Relaxed structures from a DFT study of an adlayer of Cp on Mo(111)

They can include metastable forms and reference structures, such as a clean host or a free molecule. Learned potentials proposed many of the starting structures, and made any amorphous part.

A slab (C45H45Mo108), relaxed in rev-vdW-DF2 with the first 54 atoms held:
198
Lattice="13.3588 0 0 -6.6794 11.5691 0 0 0 27.5" pbc="T T F"
Mo 0 2.571 6
Mo 4.453 2.571 6
Mo 8.906 2.571 6
Mo -2.226 6.427 6
Mo 2.227 6.427 6
Mo 6.679 6.427 6
Mo -4.453 10.284 6
Mo 0 10.284 6
Mo 4.453 10.284 6
Mo 2.227 1.286 6.909
Mo 6.679 1.286 6.909
Mo 11.132 1.286 6.909
Mo 0 5.142 6.909
Mo 4.453 5.142 6.909
Mo 8.906 5.142 6.909
Mo -2.226 8.998 6.909
Mo 2.226 8.998 6.909
Mo 6.679 8.998 6.909
Mo 0 0 7.818
Mo 4.453 0 7.818
Mo 8.906 0 7.818
Mo -2.227 3.856 7.818
Mo 2.226 3.856 7.818
Mo 6.679 3.856 7.818
Mo -4.453 7.713 7.818
Mo 0 7.713 7.818
Mo 4.453 7.713 7.818
Mo 0 2.571 8.727
Mo 4.453 2.571 8.727
Mo 8.906 2.571 8.727
Mo -2.226 6.427 8.727
Mo 2.227 6.427 8.727
Mo 6.679 6.427 8.727
Mo -4.453 10.284 8.727
Mo 0 10.284 8.727
Mo 4.453 10.284 8.727
Mo 2.227 1.286 9.636
Mo 6.679 1.286 9.636
Mo 11.132 1.286 9.636
Mo 0 5.142 9.636
Mo 4.453 5.142 9.636
Mo 8.906 5.142 9.636
Mo -2.226 8.998 9.636
Mo 2.226 8.998 9.636
Mo 6.679 8.998 9.636
Mo 0 0 10.545
Mo 4.453 0 10.545
Mo 8.906 0 10.545
Mo -2.227 3.856 10.545
Mo 2.226 3.856 10.545
Mo 6.679 3.856 10.545
Mo -4.453 7.713 10.545
Mo 0 7.713 10.545
Mo 4.453 7.713 10.545
Mo -0.005 2.566 11.466
Mo 4.457 2.57 11.464
Mo 8.903 2.562 11.469
Mo -2.219 6.426 11.466
Mo 2.225 6.44 11.467
Mo 6.669 6.433 11.463
Mo -4.446 10.29 11.465
Mo 0.008 10.285 11.479
Mo 4.436 10.279 11.474
Mo 2.233 1.28 12.373
Mo 6.683 1.274 12.388
Mo 11.127 1.268 12.388
Mo 0.013 5.147 12.361
Mo 4.445 5.142 12.361
Mo 8.918 5.144 12.367
Mo -2.212 8.985 12.352
Mo 2.214 8.989 12.38
Mo 6.682 9 12.377
Mo 4.471 -0.001 13.282
Mo -2.218 3.854 13.271
Mo 2.224 3.871 13.253
Mo 6.669 3.854 13.259
Mo -4.438 7.732 13.25
Mo 0.008 7.709 13.295
Mo 4.421 7.73 13.311
Mo 2.211 11.553 13.336
Mo 6.666 11.551 13.264
Mo 0.005 2.554 14.149
Mo 6.692 6.452 14.128
Mo 4.463 2.579 14.181
Mo 8.899 2.564 14.154
Mo -2.214 6.416 14.185
Mo 2.219 6.44 14.215
Mo -4.452 10.266 14.173
Mo 0.014 10.286 14.22
Mo 4.45 10.263 14.181
Mo 2.195 1.302 14.994
Mo 4.419 5.143 15.028
Mo 8.899 5.191 14.99
Mo 6.718 9.003 15.044
Mo 11.136 1.25 15.06
Mo 6.7 1.317 15.137
Mo 0.032 5.137 15.066
Mo -2.223 8.959 15.05
Mo 2.194 9.006 15.157
Mo -2.201 3.833 15.845
Mo 6.694 3.904 15.752
Mo 8.888 0.03 15.903
Mo 2.294 3.801 15.855
Mo -0.025 7.618 15.917
Mo 4.581 7.562 15.919
Mo 8.904 7.636 15.885
Mo 6.692 11.532 15.884
Mo -2.267 11.568 15.856
H 8.367 3.568 16.921
H 4.604 10.735 16.942
H 0.161 2.398 17.049
H 2.835 8.902 17.041
H -1.955 8.781 17.1
H 0.213 5.092 17.305
C -2.118 9.883 17.256
H 1.26 0.53 17.431
H 9.158 1.383 17.408
C -0.67 3.018 17.358
C -0.678 4.442 17.39
H 6.208 5.156 17.39
C 5.55 6.037 17.386
H -4.335 10.034 17.443
H 2.156 2.374 17.538
C 7.646 2.919 17.52
C 2.581 9.934 17.49
C 8.066 1.514 17.645
H 0.32 8.669 17.649
C -3.369 10.49 17.592
H -0.005 10.604 17.602
C 3.746 10.817 17.619
H 3.476 5.204 17.687
C 4.156 6.046 17.7
C 6.067 7.343 17.704
H -3.067 7.397 17.652
H 7.121 7.598 17.747
C -1.071 10.777 17.668
C 11.433 2.561 17.825
H 4.783 2.789 17.797
H 8.803 5.212 17.919
H 11.159 1.526 17.971
C 2.609 3.258 18.047
C -1.915 4.86 17.978
H 7.198 9.546 17.987
C 0.418 0.226 18.131
C 3.579 0.182 18.161
C 4.984 0.356 18.196
C 10.68 3.697 18.236
H 1.539 6.279 18.158
C 3.836 7.326 18.209
C -4.058 7.387 18.158
C -0.168 7.785 18.159
C 5.007 8.107 18.244
H -2.158 5.876 18.257
C 4.005 3.195 18.432
C 8.749 6.094 18.541
H 2.861 0.864 18.6
H 5.487 1.206 18.625
H 2.877 7.599 18.628
H 5.094 9.11 18.639
C 7.038 10.426 18.601
H 9.718 3.655 18.736
C 0.73 6.761 18.697
C 7.133 3.337 18.77
C 2.104 9.784 18.861
C 7.718 1.161 18.994
H 6.766 4.328 19.003
C 3.899 11.174 18.974
C 1.918 3.894 19.151
H 0.851 4.052 19.225
H 1.245 9.214 19.203
C 0.293 1.044 19.328
C -1.033 8.144 19.283
C -4.255 8.236 19.324
H -1.772 8.931 19.304
H 7.824 0.184 19.438
H 11.357 0.239 19.389
H 0.364 2.12 19.381
H -3.935 9.265 19.439
C 7.153 2.251 19.652
C 4.142 3.819 19.659
C 2.918 10.507 19.724
C 8.199 6.197 19.804
C 0.341 6.467 19.986
C 6.785 10.425 19.959
C 2.854 4.243 20.104
H 5.065 3.999 20.203
C -0.746 7.325 20.346
C 8.43 7.521 20.287
C 0.096 0.213 20.412
H 7.709 5.409 20.371
H 0.775 5.712 20.634
H 6.629 9.542 20.574
H 6.76 2.24 20.668
H 2.776 10.588 20.802
H 2.657 4.754 21.045
H -1.273 7.32 21.299
H 8.136 7.896 21.266
H -0.068 0.541 21.438

A slab (C45H45Mo108), relaxed in rev-vdW-DF2 with the first 54 atoms held:
198
Lattice="13.3588 0 0 -6.6794 11.5691 0 0 0 27.5" pbc="T T F"
Mo 0 2.571 6
Mo 4.453 2.571 6
Mo 8.906 2.571 6
Mo -2.226 6.427 6
Mo 2.227 6.427 6
Mo 6.679 6.427 6
Mo -4.453 10.284 6
Mo 0 10.284 6
Mo 4.453 10.284 6
Mo 2.227 1.286 6.909
Mo 6.679 1.286 6.909
Mo 11.132 1.286 6.909
Mo 0 5.142 6.909
Mo 4.453 5.142 6.909
Mo 8.906 5.142 6.909
Mo -2.226 8.998 6.909
Mo 2.226 8.998 6.909
Mo 6.679 8.998 6.909
Mo 0 0 7.818
Mo 4.453 0 7.818
Mo 8.906 0 7.818
Mo -2.227 3.856 7.818
Mo 2.226 3.856 7.818
Mo 6.679 3.856 7.818
Mo -4.453 7.713 7.818
Mo 0 7.713 7.818
Mo 4.453 7.713 7.818
Mo 0 2.571 8.727
Mo 4.453 2.571 8.727
Mo 8.906 2.571 8.727
Mo -2.226 6.427 8.727
Mo 2.227 6.427 8.727
Mo 6.679 6.427 8.727
Mo -4.453 10.284 8.727
Mo 0 10.284 8.727
Mo 4.453 10.284 8.727
Mo 2.227 1.286 9.636
Mo 6.679 1.286 9.636
Mo 11.132 1.286 9.636
Mo 0 5.142 9.636
Mo 4.453 5.142 9.636
Mo 8.906 5.142 9.636
Mo -2.226 8.998 9.636
Mo 2.226 8.998 9.636
Mo 6.679 8.998 9.636
Mo 0 0 10.545
Mo 4.453 0 10.545
Mo 8.906 0 10.545
Mo -2.227 3.856 10.545
Mo 2.226 3.856 10.545
Mo 6.679 3.856 10.545
Mo -4.453 7.713 10.545
Mo 0 7.713 10.545
Mo 4.453 7.713 10.545
Mo -0.007 2.57 11.472
Mo 4.451 2.567 11.458
Mo 8.908 2.564 11.467
Mo -2.213 6.43 11.473
Mo 2.221 6.439 11.469
Mo 6.671 6.431 11.465
Mo -4.455 10.288 11.464
Mo 0.009 10.281 11.479
Mo 4.443 10.278 11.477
Mo 4.444 5.136 12.334
Mo 2.22 1.285 12.374
Mo 6.688 1.274 12.385
Mo 11.132 1.272 12.393
Mo 0.013 5.149 12.379
Mo 8.923 5.143 12.371
Mo -2.216 8.988 12.373
Mo 2.224 8.986 12.37
Mo 6.681 8.994 12.375
Mo -2.219 3.862 13.279
Mo 2.224 3.873 13.259
Mo 6.665 3.856 13.25
Mo -4.435 7.726 13.252
Mo 0.012 7.712 13.318
Mo 4.423 7.711 13.315
Mo -2.227 11.561 13.257
Mo 2.227 11.551 13.328
Mo 6.667 11.56 13.284
Mo 6.69 6.422 14.131
Mo 0.002 2.559 14.173
Mo 4.436 2.577 14.163
Mo 8.908 2.565 14.162
Mo -2.217 6.443 14.203
Mo 2.234 6.43 14.214
Mo -4.458 10.27 14.166
Mo 0.005 10.276 14.209
Mo 4.461 10.27 14.188
Mo 2.185 1.321 15.008
Mo 4.424 5.096 15.023
Mo 8.892 5.183 14.994
Mo 6.719 8.979 15.02
Mo 6.688 1.305 15.052
Mo 11.143 1.262 15.07
Mo 0.032 5.13 15.081
Mo -2.247 8.986 15.077
Mo 2.216 9.023 15.134
Mo 4.403 0.028 15.81
Mo 6.737 3.771 15.774
Mo 8.929 0.007 15.88
Mo 2.248 3.849 15.904
Mo 11.122 3.849 15.853
Mo 4.607 7.562 15.921
Mo 0.033 7.674 15.926
Mo 8.882 7.674 15.899
Mo -6.651 11.532 15.908
H 7.019 6.083 17.037
H 2.755 8.814 17.043
H 0.099 2.515 17.091
H 8.302 3.585 17.062
H 4.662 4.688 17.127
H 4.606 10.559 17.099
C 4.812 5.785 17.29
H 1.432 6.854 17.34
H -2.073 8.984 17.328
H 1.161 0.898 17.353
C -0.747 3.086 17.423
H 0.055 5.178 17.429
C 6.062 6.463 17.379
H -1.346 7.162 17.355
C 2.485 9.892 17.367
C -2.184 10.066 17.435
C -0.814 4.506 17.477
H 6.845 9.908 17.452
H -4.391 10.337 17.589
H -0.051 10.734 17.619
C 3.676 10.704 17.641
H 8.926 1.218 17.72
H 1.816 2.768 17.729
C 7.538 2.996 17.68
H -3.24 7.597 17.686
C -3.404 10.766 17.659
C -1.1 10.965 17.689
C 11.367 2.553 17.835
H 11.144 1.499 17.947
C 3.603 0.526 18.014
C 5.019 0.65 18.02
C -2.097 4.844 18.019
C 3.84 6.578 17.974
C 5.848 7.687 18.043
C 0.425 0.493 18.11
C 8.048 1.723 18.149
H 4.441 3.013 18.138
H 8.738 5.345 18.098
C -0.608 7.564 18.102
C 10.552 3.646 18.242
C 2.28 3.671 18.203
H 2.851 6.21 18.197
C 0.777 7.188 18.174
C -4.234 7.567 18.199
H 2.916 1.29 18.346
H 5.575 1.534 18.291
H -2.439 5.821 18.322
H 6.652 8.343 18.348
C 6.789 10.674 18.251
C 4.478 7.753 18.422
C 1.745 9.899 18.621
C 3.643 3.483 18.697
H 9.586 3.566 18.727
C 8.698 6.255 18.683
C 6.854 3.6 18.803
H 6.393 4.581 18.827
H 0.758 9.491 18.78
H 4.02 8.557 18.991
C 3.634 11.107 18.994
C 1.554 4.248 19.337
C 0.382 1.073 19.414
H 0.494 4.467 19.386
C -1.045 7.852 19.426
C -4.401 8.45 19.358
H -4.123 9.495 19.423
H 11.058 0.145 19.502
C 7.621 1.554 19.462
C 1.176 7.297 19.512
C 6.502 10.425 19.595
C 2.483 10.567 19.59
H 0.617 2.102 19.67
H -2.057 8.118 19.723
C 6.886 2.703 19.857
H 2.175 7.144 19.904
C 3.741 4.012 19.963
C 8.22 6.371 19.966
H 6.182 9.484 20.029
H 7.787 0.697 20.098
C 0.019 0.068 20.308
C 0.049 7.682 20.276
C 2.442 4.468 20.362
C 8.394 7.733 20.385
H 4.643 4.082 20.564
H 7.797 5.566 20.564
H 2.191 10.686 20.632
H 6.422 2.836 20.833
H 2.196 4.925 21.32
H 0.051 7.872 21.348
H 13.217 0.202 21.377
H 8.124 8.137 21.36

A slab (Mo108), relaxed in rev-vdW-DF2 with the first 54 atoms held:
108
Lattice="13.3588 0 0 -6.6794 11.5691 0 0 0 27.5" pbc="T T F"
Mo 0 2.571 6
Mo 4.453 2.571 6
Mo 8.906 2.571 6
Mo -2.226 6.427 6
Mo 2.227 6.427 6
Mo 6.679 6.427 6
Mo -4.453 10.284 6
Mo 0 10.284 6
Mo 4.453 10.284 6
Mo 2.227 1.286 6.909
Mo 6.679 1.286 6.909
Mo 11.132 1.286 6.909
Mo 0 5.142 6.909
Mo 4.453 5.142 6.909
Mo 8.906 5.142 6.909
Mo -2.226 8.998 6.909
Mo 2.226 8.998 6.909
Mo 6.679 8.998 6.909
Mo 0 0 7.818
Mo 4.453 0 7.818
Mo 8.906 0 7.818
Mo -2.227 3.856 7.818
Mo 2.226 3.856 7.818
Mo 6.679 3.856 7.818
Mo -4.453 7.713 7.818
Mo 0 7.713 7.818
Mo 4.453 7.713 7.818
Mo 0 2.571 8.727
Mo 4.453 2.571 8.727
Mo 8.906 2.571 8.727
Mo -2.226 6.427 8.727
Mo 2.227 6.427 8.727
Mo 6.679 6.427 8.727
Mo -4.453 10.284 8.727
Mo 0 10.284 8.727
Mo 4.453 10.284 8.727
Mo 2.227 1.286 9.636
Mo 6.679 1.286 9.636
Mo 11.132 1.286 9.636
Mo 0 5.142 9.636
Mo 4.453 5.142 9.636
Mo 8.906 5.142 9.636
Mo -2.226 8.998 9.636
Mo 2.226 8.998 9.636
Mo 6.679 8.998 9.636
Mo 0 0 10.545
Mo 4.453 0 10.545
Mo 8.906 0 10.545
Mo -2.227 3.856 10.545
Mo 2.226 3.856 10.545
Mo 6.679 3.856 10.545
Mo -4.453 7.713 10.545
Mo 0 7.713 10.545
Mo 4.453 7.713 10.545
Mo 0.001 2.571 11.462
Mo 4.454 2.57 11.462
Mo 8.907 2.571 11.462
Mo -2.225 6.427 11.462
Mo 2.227 6.427 11.462
Mo 6.68 6.427 11.462
Mo -4.452 10.283 11.462
Mo 0.001 10.283 11.462
Mo 4.454 10.283 11.462
Mo 2.227 1.285 12.405
Mo 6.68 1.285 12.405
Mo 11.133 1.285 12.405
Mo 0.001 5.142 12.405
Mo 4.454 5.141 12.405
Mo 8.906 5.141 12.405
Mo -2.226 8.998 12.405
Mo 2.227 8.998 12.405
Mo 6.68 8.998 12.405
Mo 0.001 -0.001 13.286
Mo 4.454 -0.001 13.286
Mo 8.907 -0.001 13.286
Mo -2.225 3.856 13.286
Mo 2.228 3.856 13.286
Mo 6.681 3.856 13.286
Mo -4.452 7.712 13.286
Mo 0.002 7.712 13.286
Mo 4.454 7.712 13.286
Mo 0 2.571 14.297
Mo 4.453 2.57 14.298
Mo 8.906 2.571 14.298
Mo -2.226 6.427 14.297
Mo 2.227 6.427 14.298
Mo 6.68 6.427 14.298
Mo -4.452 10.283 14.297
Mo 0.001 10.283 14.297
Mo 4.453 10.283 14.297
Mo 2.227 1.285 15.022
Mo 6.68 1.284 15.022
Mo 11.133 1.285 15.022
Mo 0.001 5.141 15.022
Mo 4.454 5.141 15.022
Mo 8.907 5.142 15.022
Mo -2.225 8.998 15.022
Mo 2.228 8.998 15.022
Mo 6.68 8.998 15.022
Mo -2.223 3.855 15.739
Mo 2.229 3.854 15.739
Mo 6.682 3.855 15.739
Mo -4.45 7.712 15.739
Mo 0.004 7.711 15.739
Mo 4.456 7.711 15.739
Mo -6.677 11.567 15.739
Mo -2.224 11.567 15.739
Mo 2.229 11.568 15.739
